Relaxed crystal structures

Mn3FeB2 (Fmm2), relaxed in r2SCAN:
{"group": "Fmm2", "cell": {"a": 4.292, "b": 7.255, "c": 7.417}, "sites": [["Fe", "4a", 0, 0, 0.163], ["Mn", "4a", 0, 0, 0.8259], ["Mn", "8c", 0, 0.3275, -0.0103], ["B", "8b", 0.25, 0.25, 0.2372]]}

MnFe7B4 (Amm2), relaxed in r2SCAN:
{"group": "Amm2", "cell": {"a": 4.25, "b": 7.217, "c": 7.24}, "sites": [["Mn", "2a", 0, 0, 0.166], ["Fe", "2a", 0, 0, 0.8287], ["Fe", "2b", 0.5, 0, 0.6698], ["Fe", "2b", 0.5, 0, 0.3359], ["Fe", "4d", 0, 0.3327, 0.0004], ["Fe", "4e", 0.5, 0.3324, 0.5008], ["B", "8f", 0.2501, 0.2493, 0.2505]]}

MnFe3B3 (Pnma), relaxed in r2SCAN:
{"group": "Pnma", "cell": {"a": 12.303, "b": 2.945, "c": 6.688}, "sites": [["Mn", "4c", 0.1521, 0.25, 0.9817], ["Fe", "4c", 0.4491, 0.25, 0.7517], ["Fe", "4c", 0.1971, 0.25, 0.3762], ["Fe", "4c", 0.3748, 0.25, 0.1582], ["B", "4c", 0.4766, 0.25, 0.4371], ["B", "4c", 0.0374, 0.25, 0.4802], ["B", "4c", 0.2582, 0.25, 0.6766]]}

CrFe3B3 (Pnma), relaxed in r2SCAN:
{"group": "Pnma", "cell": {"a": 12.288, "b": 2.941, "c": 6.758}, "sites": [["Cr", "4c", 0.1514, 0.25, 0.9821], ["Fe", "4c", 0.4496, 0.25, 0.7535], ["Fe", "4c", 0.1958, 0.25, 0.3744], ["Fe", "4c", 0.3729, 0.25, 0.1556], ["B", "4c", 0.4769, 0.25, 0.4392], ["B", "4c", 0.0367, 0.25, 0.4804], ["B", "4c", 0.2595, 0.25, 0.6744]]}

MnFe11B6 (Fmm2), relaxed in r2SCAN:
{"group": "Fmm2", "cell": {"a": 12.737, "b": 7.212, "c": 7.228}, "sites": [["Mn", "4a", 0, 0, 0.1666], ["Fe", "4a", 0, 0, 0.8283], ["Fe", "8c", 0, 0.3321, 0], ["Fe", "8d", 0.3334, 0, 0.1681], ["Fe", "8d", 0.3323, 0, 0.8336], ["Fe", "16e", 0.3333, 0.3323, 0.0002], ["B", "8b", 0.25, 0.25, 0.2503], ["B", "16e", 0.0836, 0.2492, 0.2499]]}

MnFe3B2 (Fdd2), relaxed in r2SCAN:
{"group": "Fdd2", "cell": {"a": 4.217, "b": 14.537, "c": 7.326}, "sites": [["Mn", "8a", 0, 0, 0.333], ["Fe", "8a", 0, 0, 0.6654], ["Fe", "16b", -0.0008, 0.0832, -0.0009], ["B", "16b", 0.0006, 0.375, -0.0009]]}

MnFe3B2 (Amm2), relaxed in r2SCAN:
{"group": "Amm2", "cell": {"a": 2.902, "b": 2.896, "c": 13.44}, "sites": [["Mn", "2a", 0, 0, 0.085], ["Fe", "2b", 0.5, 0, 0.9129], ["Fe", "2b", 0.5, 0, 0.6994], ["Fe", "2a", 0, 0, 0.3009], ["B", "2a", 0, 0, 0.4624], ["B", "2b", 0.5, 0, 0.5369]]}

MnFe3B2 (Pmmn), relaxed in r2SCAN:
{"group": "Pmmn", "origin": 2, "cell": {"a": 2.911, "b": 2.915, "c": 13.34}, "sites": [["Mn", "2a", 0.25, 0.25, 0.0607], ["B", "2a", 0.25, 0.25, 0.8945], ["B", "2b", 0.25, 0.75, 0.1819], ["Fe", "2b", 0.25, 0.75, 0.7691], ["Fe", "2b", 0.25, 0.75, 0.3437], ["Fe", "2b", 0.25, 0.75, 0.5524]]}
